Relaxed structures from a DFT study of these cases:
- Al (Fm-3m)
- pseudomorphic Al on bare WC(0001), ending in W

They can include metastable forms and reference structures, such as a clean host or a free molecule. Learned potentials proposed many of the starting structures, and made any amorphous part.

Whole layers (AlC3W4, net moment 0.3 μB), relaxed in r2SCAN+rVV10 with the first 3 atoms held:
8
Lattice="2.5176 1.4536 0 -2.5176 1.4536 0 0 0 30.5" pbc="T T F"
W 0 0 2
C -0.839 1.454 3.416
W 0 0 4.833
C -0.84 1.453 6.26
W -0.001 2.906 7.668
C -0.84 1.452 9.11
W -0.001 2.905 10.485
Al 0.839 1.454 12.711

Whole layers (AlC3W4, net moment 0.4 μB), relaxed in r2SCAN+rVV10 with the first 3 atoms held:
8
Lattice="2.5176 1.4536 0 -2.5176 1.4536 0 0 0 30.5" pbc="T T F"
W 0 0 2
C -0.839 1.454 3.416
W 0 0 4.833
C -0.839 1.454 6.259
W -2.516 1.454 7.669
C -0.838 1.454 9.108
W -2.516 1.454 10.484
Al -0.837 1.454 12.72

Whole layers (AlC3W4), relaxed in PBEsol with the first 3 atoms held:
8
Lattice="2.5176 1.4536 0 -2.5176 1.4536 0 0 0 30.5" pbc="T T F"
W 0 0 2
C -0.839 1.454 3.416
W 0 0 4.833
C -0.839 1.454 6.253
W 0 0 7.661
C -0.839 1.454 9.095
W 0 0 10.466
Al -0.839 1.453 12.69

Whole layers (AlC3W4), relaxed in rev-vdW-DF2 with the first 3 atoms held:
8
Lattice="2.5176 1.4536 0 -2.5176 1.4536 0 0 0 30.5" pbc="T T F"
W 0 0 2
C -0.839 1.454 3.416
W 0 0 4.833
C -0.839 1.454 6.265
W 0 0 7.683
C -0.839 1.454 9.128
W 0 0 10.512
Al -0.839 1.453 12.756

Whole layers (AlC3W4), relaxed in RPBE with the first 3 atoms held:
8
Lattice="2.5176 1.4536 0 -2.5176 1.4536 0 0 0 30.5" pbc="T T F"
W 0 0 2
C -0.839 1.454 3.416
W 0 0 4.833
C -0.839 1.454 6.277
W 0 0 7.704
C -0.839 1.453 9.162
W 0 2.907 10.555
Al -0.839 1.453 12.833

Whole layers (Al2C3W4), relaxed in r2SCAN+rVV10 with the first 3 atoms held:
9
Lattice="2.5176 1.4536 0 -2.5176 1.4536 0 0 0 30.5" pbc="T T F"
W 0 0 2
C -0.839 1.454 3.416
W 0 0 4.833
C -0.839 1.454 6.256
W 0 0 7.668
C -0.839 1.454 9.108
W 0 0 10.485
Al -0.839 1.454 12.703
Al 0 0.001 15.013

Whole layers (Al2C3W4), relaxed in r2SCAN+rVV10 with the first 3 atoms held:
9
Lattice="2.5176 1.4536 0 -2.5176 1.4536 0 0 0 30.5" pbc="T T F"
W 0 0 2
C -0.839 1.454 3.416
W 0 0 4.833
C -0.839 1.454 6.255
W 0 0 7.667
C -0.839 1.454 9.106
W 0 0 10.481
Al -0.84 1.453 12.711
Al 0.838 1.453 15.043

Whole layers (Al2C3W4), relaxed in r2SCAN+rVV10 with the first 3 atoms held:
9
Lattice="2.5176 1.4536 0 -2.5176 1.4536 0 0 0 30.5" pbc="T T F"
W 0 0 2
C -0.839 1.454 3.416
W 0 0 4.833
C -0.839 1.454 6.258
W 0 0 7.668
C -0.839 1.454 9.109
W 0 0 10.486
Al 0.839 1.453 12.696
Al 0 0 15.004

Whole layers (Al2C3W4), relaxed in r2SCAN+rVV10 with the first 3 atoms held:
9
Lattice="2.5176 1.4536 0 -2.5176 1.4536 0 0 0 30.5" pbc="T T F"
W 0 0 2
C -0.839 1.454 3.416
W 0 0 4.833
C -0.839 1.454 6.255
W -2.517 1.454 7.668
C -0.838 1.454 9.107
W -2.516 1.454 10.483
Al 0.843 1.454 12.708
Al -0.834 1.454 15.042

Whole layers (Al2C3W4), relaxed in PBEsol with the first 3 atoms held:
9
Lattice="2.5176 1.4536 0 -2.5176 1.4536 0 0 0 30.5" pbc="T T F"
W 0 0 2
C -0.839 1.454 3.416
W 0 0 4.833
C -0.839 1.454 6.25
W 0 0 7.659
C -0.839 1.454 9.095
W 0 0 10.464
Al -0.839 1.454 12.686
Al 0.839 1.454 15.032

Whole layers (Al2C3W4), relaxed in rev-vdW-DF2 with the first 3 atoms held:
9
Lattice="2.5176 1.4536 0 -2.5176 1.4536 0 0 0 30.5" pbc="T T F"
W 0 0 2
C -0.839 1.454 3.416
W 0 0 4.833
C -0.839 1.454 6.261
W 0 0 7.681
C -0.839 1.453 9.127
W 0 0 10.509
Al -0.839 1.453 12.744
Al 0.839 1.453 15.116

Whole layers (Al2C3W4), relaxed in RPBE with the first 3 atoms held:
9
Lattice="2.5176 1.4536 0 -2.5176 1.4536 0 0 0 30.5" pbc="T T F"
W 0 0 2
C -0.839 1.454 3.416
W 0 0 4.833
C -0.839 1.454 6.274
W 2.517 1.453 7.703
C -0.839 1.453 9.16
W 2.517 1.453 10.553
Al -0.84 1.453 12.817
Al 0.839 1.453 15.203

Whole layers (Al3C3W4), relaxed in r2SCAN+rVV10 with the first 3 atoms held:
10
Lattice="2.5176 1.4536 0 -2.5176 1.4536 0 0 0 30.5" pbc="T T F"
W 0 0 2
C -0.839 1.454 3.416
W 0 0 4.833
C -0.84 1.454 6.255
W -0.001 0.001 7.668
C -0.84 1.455 9.108
W -0.001 0.002 10.484
Al -0.84 1.455 12.703
Al 0.838 1.454 15.006
Al -0.841 1.453 17.319

Whole layers (Al3C3W4), relaxed in r2SCAN+rVV10 with the first 3 atoms held:
10
Lattice="2.5176 1.4536 0 -2.5176 1.4536 0 0 0 30.5" pbc="T T F"
W 0 0 2
C -0.839 1.454 3.416
W 0 0 4.833
C -0.84 1.454 6.256
W 2.517 1.454 7.667
C -0.84 1.454 9.108
W 2.516 1.454 10.483
Al -0.841 1.454 12.697
Al 0.838 1.454 14.977
Al 2.516 1.454 17.263

Whole layers (Al3C3W4), relaxed in r2SCAN+rVV10 with the first 3 atoms held:
10
Lattice="2.5176 1.4536 0 -2.5176 1.4536 0 0 0 30.5" pbc="T T F"
W 0 0 2
C -0.839 1.454 3.416
W 0 0 4.833
C -0.839 1.453 6.255
W 0 2.907 7.667
C -0.839 1.453 9.107
W 0 2.907 10.484
Al 0.839 1.453 12.696
Al -0.84 1.453 14.992
Al 0.838 1.453 17.29

Whole layers (Al3C3W4), relaxed in r2SCAN+rVV10 with the first 3 atoms held:
10
Lattice="2.5176 1.4536 0 -2.5176 1.4536 0 0 0 30.5" pbc="T T F"
W 0 0 2
C -0.839 1.454 3.416
W 0 0 4.833
C -0.839 1.454 6.256
W 0 0 7.667
C -0.839 1.454 9.108
W 0 0 10.485
Al 0.84 1.453 12.691
Al -0.838 1.453 14.971
Al -2.517 1.453 17.25

Whole layers (Al3C3W4), relaxed in r2SCAN+rVV10 with the first 3 atoms held:
10
Lattice="2.5176 1.4536 0 -2.5176 1.4536 0 0 0 30.5" pbc="T T F"
W 0 0 2
C -0.839 1.454 3.416
W 0 0 4.833
C -0.84 1.454 6.257
W 2.515 1.454 7.667
C -0.842 1.455 9.108
W -0.003 0.002 10.486
Al -0.842 1.455 12.693
Al -0.004 0.002 14.977
Al -0.844 1.456 17.292

Whole layers (Al3C3W4), relaxed in r2SCAN+rVV10 with the first 3 atoms held:
10
Lattice="2.5176 1.4536 0 -2.5176 1.4536 0 0 0 30.5" pbc="T T F"
W 0 0 2
C -0.839 1.454 3.416
W 0 0 4.833
C -0.839 1.454 6.257
W 0 0 7.667
C -0.839 1.454 9.108
W 0 0 10.485
Al -0.84 1.454 12.69
Al 2.517 1.454 14.956
Al 0.838 1.454 17.244

Whole layers (Al3C3W4), relaxed in r2SCAN+rVV10 with the first 3 atoms held:
10
Lattice="2.5176 1.4536 0 -2.5176 1.4536 0 0 0 30.5" pbc="T T F"
W 0 0 2
C -0.839 1.454 3.416
W 0 0 4.833
C -0.839 1.454 6.257
W 0 0 7.667
C -0.84 1.454 9.108
W 2.517 1.453 10.486
Al 0.839 1.453 12.686
Al 2.516 1.454 14.964
Al 0.838 1.454 17.266

Whole layers (Al3C3W4), relaxed in r2SCAN+rVV10 with the first 3 atoms held:
10
Lattice="2.5176 1.4536 0 -2.5176 1.4536 0 0 0 30.5" pbc="T T F"
W 0 0 2
C -0.839 1.454 3.416
W 0 0 4.833
C -0.839 1.454 6.258
W 2.517 1.454 7.667
C -0.84 1.454 9.11
W 2.517 1.454 10.487
Al 0.84 1.454 12.684
Al -2.516 1.454 14.951
Al -0.837 1.454 17.231

Whole layers (Al3C3W4), relaxed in PBEsol with the first 3 atoms held:
10
Lattice="2.5176 1.4536 0 -2.5176 1.4536 0 0 0 30.5" pbc="T T F"
W 0 0 2
C -0.839 1.454 3.416
W 0 0 4.833
C -0.839 1.453 6.25
W -2.517 1.453 7.658
C -0.839 1.453 9.095
W 0 2.907 10.465
Al -0.839 1.453 12.673
Al 0.839 1.453 14.964
Al -2.518 1.453 17.266

Whole layers (Al3C3W4), relaxed in rev-vdW-DF2 with the first 3 atoms held:
10
Lattice="2.5176 1.4536 0 -2.5176 1.4536 0 0 0 30.5" pbc="T T F"
W 0 0 2
C -0.839 1.454 3.416
W 0 0 4.833
C -0.839 1.453 6.262
W 0 2.906 7.68
C -0.839 1.453 9.127
W 0 2.906 10.511
Al -0.839 1.452 12.732
Al 0.839 1.452 15.034
Al 0 2.906 17.367

Whole layers (Al3C3W4), relaxed in RPBE with the first 3 atoms held:
10
Lattice="2.5176 1.4536 0 -2.5176 1.4536 0 0 0 30.5" pbc="T T F"
W 0 0 2
C -0.839 1.454 3.416
W 0 0 4.833
C -0.839 1.454 6.275
W 0 0.001 7.702
C -0.839 1.454 9.161
W 0 0.001 10.554
Al -0.839 1.454 12.804
Al 0.839 1.454 15.13
Al 0 0.001 17.478
